Relaxed structures: Pnma SrH2(100) on F-43m ZnSe(110)

3 cells of SrH2(100) on 4 of ZnSe(110), with [010] along [1-10]; the film is strained by +4.2% and +3.3% in the plane and −1.7% along its normal. The learned potential PET-MAD placed the film on the substrate, for up to three pairs of terminations. DFT then relaxed up to 6 Å on each side of the interface, with the rest of the substrate held and the rest of the film rigid, and the same atoms of each slab alone.

The interface (72 H, 40 Se, 36 Sr and 40 Zn atoms), relaxed in r2SCAN+rVV10:
188
Lattice="3.9914 0 0 0 22.5789 0 0 0 50.4" pbc="T T F"
Se 3.988 4.356 6.62
Se 3.988 10.001 6.62
Se 3.988 15.646 6.62
Se 3.988 21.291 6.62
Zn 1.991 3.236 7.253
Zn 1.991 8.88 7.253
Zn 1.991 14.525 7.253
Zn 1.991 20.17 7.253
Zn 0.001 5.633 8.689
Zn 0.001 11.277 8.689
Zn 0.001 16.922 8.689
Zn 0.001 22.567 8.689
Se 1.995 1.408 8.79
Se 1.995 7.052 8.79
Se 1.995 12.697 8.79
Se 1.995 18.342 8.79
Se 0.001 4.252 10.745
Se 0.001 9.897 10.745
Se 0.001 15.541 10.745
Se 0.001 21.186 10.745
Zn 1.997 2.833 10.789
Zn 1.997 8.478 10.789
Zn 1.997 14.122 10.789
Zn 1.997 19.767 10.789
Zn 0 0 12.758
Se 1.996 1.411 12.758
Zn 0 5.645 12.758
Se 1.996 7.056 12.758
Zn 0 11.289 12.758
Se 1.996 12.701 12.758
Zn 0 16.934 12.758
Se 1.996 18.345 12.758
Zn 1.996 2.822 14.754
Se 0 4.234 14.754
Zn 1.996 8.467 14.754
Se 0 9.878 14.754
Zn 1.996 14.112 14.754
Se 0 15.523 14.754
Zn 1.996 19.756 14.754
Se 0 21.168 14.754
Zn 0 0 16.75
Se 1.996 1.411 16.75
Zn 0 5.645 16.75
Se 1.996 7.056 16.75
Zn 0 11.289 16.75
Se 1.996 12.701 16.75
Zn 0 16.934 16.75
Se 1.996 18.345 16.75
Zn 1.996 2.822 18.745
Se 0 4.234 18.745
Zn 1.996 8.467 18.745
Se 0 9.878 18.745
Zn 1.996 14.112 18.745
Se 0 15.523 18.745
Zn 1.996 19.756 18.745
Se 0 21.168 18.745
Zn 0.059 0.01 20.745
Se 1.978 7.018 20.701
Zn 3.953 11.334 20.676
Se 1.956 12.719 20.723
Zn 3.954 16.956 20.717
Se 2.054 1.424 20.785
Zn 3.984 5.598 20.786
Se 1.971 18.36 20.765
Zn 1.915 8.532 22.599
Se 3.882 9.95 22.63
Zn 1.79 14.052 22.738
Se 3.827 15.478 22.687
Zn 2.1 2.786 22.838
Se 0.096 4.208 22.816
Zn 2.119 19.758 22.785
Se 0.123 21.18 22.752
Se 2.091 7.254 24.591
Zn 3.302 11.265 24.587
Zn 0.227 16.822 24.631
Zn 0.117 5.845 24.656
Se 1.348 12.77 24.808
Se 2.212 18.313 24.779
Zn 0.237 22.513 24.8
Se 2.219 1.455 24.963
H 3.125 10.262 25.852
H 0.271 21.406 26.041
H 0.374 16.043 26.103
H 0.145 5.249 26.173
Sr 2.616 14.532 27.044
Sr 0.369 3.106 27.336
Sr 1.002 10.562 27.305
Sr 0.331 18.636 27.287
Sr 2.521 6.858 27.503
Sr 2.319 22.169 27.545
H 0.554 8.235 27.643
H 0.334 0.791 27.793
H 2.821 12.19 27.832
H 2.369 4.417 27.85
H 2.34 19.729 27.891
H 2.538 16.707 28.403
H 0.624 14.292 28.519
H 2.363 1.796 28.822
H 2.553 9.335 28.849
H 0.371 21.078 29
H 0.476 6.098 29.067
H 0.628 10.999 29.686
H 0.46 18.426 29.7
H 0.417 3.394 29.757
Sr 0.396 1.068 30.32
Sr 2.423 4.667 30.293
Sr 0.509 8.513 30.278
Sr 2.622 12.178 30.262
Sr 0.546 16.085 30.284
Sr 2.44 19.796 30.316
H 2.49 7.128 30.84
H 2.54 14.661 30.804
H 2.413 22.194 30.818
H 2.488 2.601 31.699
H 2.488 10.127 31.699
H 2.488 17.654 31.699
H 0.492 5.241 31.99
H 0.492 12.767 31.99
H 0.492 20.294 31.99
H 0.491 0.696 32.772
H 0.491 8.222 32.772
H 0.491 15.748 32.772
Sr 0.489 3.101 33.442
Sr 2.487 6.864 33.353
Sr 0.489 10.627 33.442
Sr 2.487 14.391 33.353
Sr 0.489 18.154 33.442
Sr 2.487 21.917 33.353
H 2.487 4.459 34.023
H 2.487 11.985 34.023
H 2.487 19.512 34.023
H 2.488 1.48 34.804
H 2.488 9.007 34.804
H 2.488 16.533 34.804
H 0.492 6.367 35.097
H 0.492 13.894 35.097
H 0.492 21.42 35.097
H 0.493 3.387 35.876
H 0.493 10.914 35.876
H 0.493 18.44 35.876
Sr 0.496 0.982 36.548
Sr 2.49 4.745 36.459
Sr 0.496 8.508 36.548
Sr 2.49 12.271 36.459
Sr 0.496 16.034 36.548
Sr 2.49 19.797 36.459
H 2.489 7.15 37.131
H 2.489 14.677 37.131
H 2.489 22.203 37.131
H 2.488 2.601 37.909
H 2.488 10.127 37.909
H 2.488 17.654 37.909
H 0.492 5.241 38.2
H 0.492 12.767 38.2
H 0.492 20.294 38.2
H 0.492 0.703 38.96
H 0.492 8.229 38.96
H 0.492 15.755 38.96
Sr 0.491 3.094 39.636
Sr 2.489 6.899 39.601
Sr 0.491 10.62 39.636
Sr 2.489 14.426 39.601
Sr 0.491 18.146 39.636
Sr 2.489 21.952 39.601
H 2.487 4.474 40.192
H 2.487 12.001 40.192
H 2.487 19.527 40.192
H 2.486 1.548 41.001
H 2.486 9.074 41.001
H 2.486 16.6 41.001
H 0.497 6.359 41.344
H 0.497 13.885 41.344
H 0.497 21.411 41.344
H 0.496 3.47 42.038
H 0.496 10.996 42.038
H 0.496 18.523 42.038
Sr 2.493 4.669 42.597
Sr 2.493 12.196 42.597
Sr 2.493 19.722 42.597
Sr 0.5 1.09 42.926
Sr 0.5 8.616 42.926
Sr 0.5 16.143 42.926
H 2.493 7.003 43.479
H 2.493 14.529 43.479
H 2.493 22.055 43.479
H 2.496 2.485 43.798
H 2.496 10.012 43.798
H 2.496 17.538 43.798

The strained slab of Pnma SrH2(100) alone (72 H and 36 Sr atoms), relaxed in r2SCAN+rVV10:
108
Lattice="3.9914 0 0 0 22.5789 0 0 0 30.72" pbc="T T F"
H 0.482 5.349 6.535
H 0.481 12.872 6.534
H 0.481 20.401 6.535
H 0.481 0.834 6.837
H 0.483 8.359 6.836
H 0.481 15.885 6.839
Sr 2.478 6.754 7.404
Sr 2.476 14.279 7.403
Sr 2.477 21.807 7.404
Sr 0.481 3.162 7.726
Sr 0.481 10.687 7.726
Sr 0.48 18.214 7.727
H 2.477 4.37 8.265
H 2.476 11.895 8.264
H 2.476 19.422 8.265
H 2.477 1.482 8.957
H 2.478 9.009 8.957
H 2.478 16.535 8.957
H 0.482 6.286 9.298
H 0.483 13.813 9.297
H 0.48 21.34 9.299
H 0.481 3.352 10.123
H 0.481 10.878 10.123
H 0.481 18.405 10.123
Sr 0.48 0.934 10.725
Sr 2.477 4.731 10.688
Sr 0.482 8.46 10.725
Sr 2.477 12.258 10.688
Sr 0.482 15.986 10.725
Sr 2.477 19.784 10.688
H 2.477 7.128 11.335
H 2.478 14.654 11.335
H 2.476 22.181 11.335
H 2.476 2.597 12.109
H 2.476 10.123 12.109
H 2.476 17.649 12.109
H 0.48 5.237 12.401
H 0.48 12.763 12.401
H 0.48 20.289 12.401
H 0.479 0.691 13.182
H 0.479 8.217 13.182
H 0.479 15.744 13.182
Sr 2.475 6.86 13.764
Sr 2.475 14.386 13.764
Sr 2.475 21.913 13.764
Sr 0.477 3.096 13.853
Sr 0.477 10.623 13.853
Sr 0.477 18.149 13.853
H 2.475 4.455 14.433
H 2.475 11.981 14.433
H 2.475 19.507 14.433
H 2.476 1.476 15.215
H 2.476 9.002 15.215
H 2.476 16.529 15.215
H 0.48 6.363 15.507
H 0.48 13.889 15.507
H 0.48 21.416 15.507
H 0.482 3.383 16.286
H 0.482 10.909 16.286
H 0.482 18.435 16.286
Sr 2.478 4.74 16.869
Sr 2.478 12.266 16.869
Sr 2.478 19.793 16.869
Sr 0.484 0.977 16.959
Sr 0.484 8.503 16.959
Sr 0.484 16.03 16.959
H 2.478 7.146 17.541
H 2.478 14.672 17.541
H 2.478 22.198 17.541
H 2.476 2.597 18.32
H 2.476 10.123 18.32
H 2.476 17.649 18.32
H 0.48 5.237 18.611
H 0.48 12.763 18.611
H 0.48 20.289 18.611
H 0.48 0.698 19.37
H 0.48 8.225 19.37
H 0.48 15.751 19.37
Sr 0.479 3.089 20.047
Sr 2.477 6.895 20.011
Sr 0.479 10.616 20.047
Sr 2.477 14.421 20.011
Sr 0.479 18.142 20.047
Sr 2.477 21.948 20.011
H 2.475 4.47 20.602
H 2.475 11.996 20.602
H 2.475 19.522 20.602
H 2.474 1.543 21.412
H 2.474 9.07 21.412
H 2.474 16.596 21.412
H 0.485 6.354 21.754
H 0.485 13.88 21.754
H 0.485 21.407 21.754
H 0.484 3.466 22.449
H 0.484 10.992 22.449
H 0.484 18.518 22.449
Sr 2.481 4.665 23.007
Sr 2.481 12.191 23.007
Sr 2.481 19.717 23.007
Sr 0.489 1.086 23.337
Sr 0.489 8.612 23.337
Sr 0.489 16.138 23.337
H 2.482 6.998 23.89
H 2.482 14.524 23.89
H 2.482 22.051 23.89
H 2.484 2.481 24.209
H 2.484 10.007 24.209
H 2.484 17.534 24.209
